Relaxed point defects in SnCa5S6 (P-3m1)

Each is one defect in a periodic cell, named by the atoms that it adds and removes. Nearby atoms may have rearranged, and its site needn't be the most stable one. Unless it was free, the lattice is the bulk crystal's, which may come from another functional.

One interstitial H atom (Ca35HS42Sn7, charge +1), loosely relaxed in r2SCAN:
85
Lattice="-8.082 -6.9992 0 2.0205 -10.4988 0 -2.0205 -3.4996 19.9196" pbc="T T T"
Sn -6.008 -10.597 0.101
Sn -2.091 -3.552 0.109
Sn -6.096 -17.312 0.366
S -3.984 -4.61 1.744
S -6.081 -15.226 1.82
S -4.135 -11.617 1.753
S 0.014 -11.614 1.817
S -2.032 -8.161 1.755
S -6.092 -8.106 1.812
S -0.015 -4.658 1.786
Ca -6.091 -12.809 3.447
Ca -2.045 -12.797 3.423
Ca -4.06 -9.301 3.429
Ca -2.022 -5.827 3.427
Ca -8.097 -9.317 3.452
Ca -0.047 -9.318 3.474
Ca -6.04 -5.813 3.464
S -4.055 -13.974 5.03
S -6.078 -10.486 5.046
S -2.057 -10.484 5.05
S -2.049 -3.481 5.037
S -6.07 -17.476 5.056
S -4.044 -6.98 5.051
S -0.015 -6.983 5.053
Ca -6.076 -15.151 6.703
Ca -4.063 -11.651 6.704
Ca -0.017 -11.653 6.699
Ca -6.078 -8.153 6.702
Ca -2.038 -8.152 6.708
Ca -4.055 -4.649 6.699
Ca -0.024 -4.648 6.701
S -4.054 -16.319 8.322
S -6.081 -12.821 8.324
S -2.039 -12.821 8.323
S -8.1 -9.321 8.323
S -4.06 -9.321 8.326
S -0.017 -9.321 8.323
S -2.039 -5.821 8.325
Ca -6.076 -17.489 9.96
Ca -4.058 -13.991 9.964
Ca -6.081 -10.491 9.964
Ca -2.037 -10.492 9.962
Ca -4.058 -6.992 9.965
Ca -0.02 -6.991 9.965
Ca -2.038 -3.493 9.964
S -6.078 -15.161 11.603
S -8.101 -11.658 11.607
S -4.058 -11.66 11.602
S -0.016 -11.66 11.599
S -6.077 -8.161 11.605
S -2.035 -8.164 11.607
S -4.06 -4.666 11.607
Ca -4.062 -16.334 13.231
Ca -6.082 -12.828 13.219
Ca -2.037 -12.837 13.217
Ca -8.101 -9.322 13.229
Ca -4.055 -9.33 13.221
Ca -0.008 -9.337 13.223
Ca -2.038 -5.831 13.233
S -6.081 -17.499 14.892
S -8.1 -14.002 14.88
S -4.077 -13.988 14.873
S -6.062 -10.489 14.877
S -2.032 -10.534 14.877
S -4.047 -7.003 14.896
S -2.041 -3.491 14.879
Ca -2.021 -8.275 16.44
Ca -6.091 -15.158 16.497
Ca -2.097 -15.125 16.461
Ca -4.062 -11.67 16.512
Ca -0.01 -11.692 16.523
Ca -8.056 -11.637 16.455
Ca -6.071 -8.16 16.502
S -2.066 -5.905 17.88
S -8.081 -16.33 18.164
S -4.094 -16.346 18.155
S -6.068 -12.824 18.174
S -2.065 -12.823 18.188
S -8.077 -9.315 18.166
S -4.044 -9.332 18.188
H -1.923 -5.017 18.933
Sn -6.03 -17.49 19.764
Sn -4.044 -13.939 19.883
Sn -6.111 -10.524 19.896
Sn -2.115 -10.484 19.877

One interstitial H atom (Ca35HS42Sn7, charge -1), loosely relaxed in r2SCAN:
85
Lattice="-8.082 -6.9992 0 2.0205 -10.4988 0 -2.0205 -3.4996 19.9196" pbc="T T T"
Sn -2.015 -10.499 0.009
Sn -0.082 -6.993 0
Sn -4.043 -14.25 0.077
Sn -7.854 -6.864 0.077
Sn -4.275 -6.863 0.108
H -6.056 -5.848 0.675
S -6.215 -15.076 1.83
S -4.014 -11.697 1.793
S 0.013 -11.628 1.794
S -2.044 -8.156 1.788
S 0.005 -4.661 1.792
S -3.879 -4.585 1.846
S -6.062 -8.346 1.85
Ca -6.06 -5.832 3.267
Ca -6.064 -12.798 3.412
Ca -1.988 -12.802 3.411
Ca -4.02 -9.371 3.409
Ca -0.033 -9.329 3.414
Ca -1.984 -5.844 3.421
Ca -0.03 -2.353 3.417
S -6.049 -17.489 5.028
S -4.038 -14.01 5.025
S -4.052 -6.998 5.026
S -6.064 -10.501 5.075
S -2.018 -10.498 5.08
S 0.002 -6.994 5.077
S -2.016 -3.499 5.081
Ca -6.054 -15.169 6.661
Ca -8.08 -11.663 6.689
Ca -4.043 -11.674 6.676
Ca 0.012 -11.66 6.679
Ca -6.06 -8.16 6.66
Ca -2.027 -8.159 6.678
Ca -4.046 -4.672 6.659
S -4.04 -16.333 8.315
S -6.058 -12.834 8.324
S -2.019 -12.833 8.319
S -8.079 -9.327 8.327
S -4.041 -9.333 8.321
S 0.001 -9.332 8.323
S -2.024 -5.834 8.326
Ca -6.059 -17.496 9.963
Ca -8.078 -14 9.96
Ca -4.04 -14 9.958
Ca -6.06 -10.496 9.963
Ca -2.02 -10.502 9.958
Ca -4.044 -7.001 9.959
Ca -2.023 -3.501 9.962
S -6.059 -15.165 11.594
S -8.079 -11.668 11.596
S -4.039 -11.667 11.592
S -0.004 -11.667 11.595
S -6.061 -8.162 11.599
S -2.021 -8.169 11.589
S -4.045 -4.668 11.593
Ca -6.054 -12.84 13.25
Ca -8.082 -9.334 13.249
Ca -4.04 -9.331 13.245
Ca -0.003 -9.334 13.244
Ca -2.02 -5.838 13.242
Ca -4.041 -16.321 13.255
Ca -2.03 -12.837 13.251
S -6.065 -17.486 14.846
S -6.049 -10.508 14.849
S -2.033 -3.512 14.846
S -8.079 -14.015 14.862
S -4.04 -13.998 14.89
S -2.04 -10.497 14.861
S -4.029 -6.987 14.863
Ca -8.075 -11.695 16.49
Ca -0.036 -11.659 16.485
Ca -2.023 -8.17 16.543
Ca -6.044 -8.144 16.489
Ca -6.064 -15.185 16.555
Ca -2.006 -15.156 16.558
Ca -4.061 -11.656 16.564
S -8.093 -9.329 17.904
S -8.098 -16.373 18.14
S -6.085 -12.852 18.149
S -4.073 -9.291 18.142
S -1.979 -5.833 18.142
S -4.023 -16.34 18.155
S -2.025 -12.813 18.159
Sn -8.046 -14.069 19.909
Sn -3.99 -6.938 19.911

One interstitial H atom (Ca35HS42Sn7, atomic moments summing to 0.7 μB), relaxed in r2SCAN:
85
Lattice="-8.082 -6.9992 0 2.0205 -10.4988 0 -2.0205 -3.4996 19.9196" pbc="T T T"
Sn -2.016 -10.499 0.007
Sn -0.084 -6.993 0.007
Sn -4.04 -14.225 0.057
Sn -7.867 -6.879 0.075
Sn -4.26 -6.869 0.107
H -6.058 -5.851 0.706
S -6.233 -15.07 1.795
S -4.035 -11.69 1.764
S 0.012 -11.636 1.766
S -6.063 -8.377 1.811
S -2.043 -8.143 1.762
S 0.007 -4.654 1.768
S -3.856 -4.563 1.804
Ca -6.06 -5.837 3.287
Ca -6.064 -12.808 3.427
Ca -1.992 -12.8 3.419
Ca -4.022 -9.366 3.417
Ca -0.032 -9.328 3.42
Ca -1.993 -5.842 3.432
Ca -0.026 -2.345 3.433
S -6.05 -17.482 5.012
S -4.032 -14.017 5.001
S -4.055 -6.998 5.01
S -6.062 -10.502 5.062
S -2.019 -10.495 5.066
S -0.002 -6.997 5.067
S -2.015 -3.501 5.066
Ca -6.048 -15.164 6.669
Ca -8.079 -11.663 6.701
Ca -4.044 -11.68 6.683
Ca 0.012 -11.664 6.686
Ca -6.064 -8.158 6.666
Ca -2.029 -8.157 6.691
Ca -4.048 -4.673 6.666
S -4.039 -16.335 8.312
S -6.058 -12.836 8.325
S -2.02 -12.835 8.315
S -8.077 -9.324 8.326
S -4.046 -9.333 8.312
S 0.006 -9.332 8.312
S -2.029 -5.831 8.321
Ca -6.061 -17.492 9.964
Ca -4.04 -14.002 9.957
Ca -6.059 -10.498 9.961
Ca -2.019 -10.498 9.956
Ca -4.043 -7.002 9.961
Ca -0.002 -7.002 9.958
Ca -2.021 -3.501 9.959
S -6.06 -15.159 11.599
S -8.078 -11.665 11.597
S -4.04 -11.671 11.594
S -0.003 -11.672 11.597
S -6.065 -8.166 11.6
S -2.021 -8.167 11.598
S -4.044 -4.663 11.598
Ca -4.04 -16.324 13.243
Ca -6.056 -12.835 13.247
Ca -2.031 -12.831 13.246
Ca -8.083 -9.334 13.245
Ca -4.044 -9.334 13.233
Ca -0.003 -9.34 13.232
Ca -2.017 -5.833 13.235
S -6.064 -17.48 14.859
S -8.08 -14.025 14.873
S -4.04 -14 14.913
S -6.046 -10.506 14.867
S -2.044 -10.489 14.88
S -4.024 -6.989 14.875
S -2.04 -3.51 14.864
Ca -6.064 -15.188 16.547
Ca -8.076 -11.693 16.475
Ca -0.03 -11.656 16.475
Ca -2.02 -8.169 16.536
Ca -6.047 -8.146 16.477
Ca -2.001 -15.16 16.552
Ca -4.062 -11.656 16.557
S -8.093 -9.329 17.919
S -8.091 -16.368 18.176
S -4.002 -16.352 18.183
S -6.1 -12.87 18.177
S -2.018 -12.801 18.185
S -4.07 -9.288 18.17
S -1.972 -5.844 18.17
Sn -8.047 -14.07 19.913
Sn -3.985 -6.937 19.909
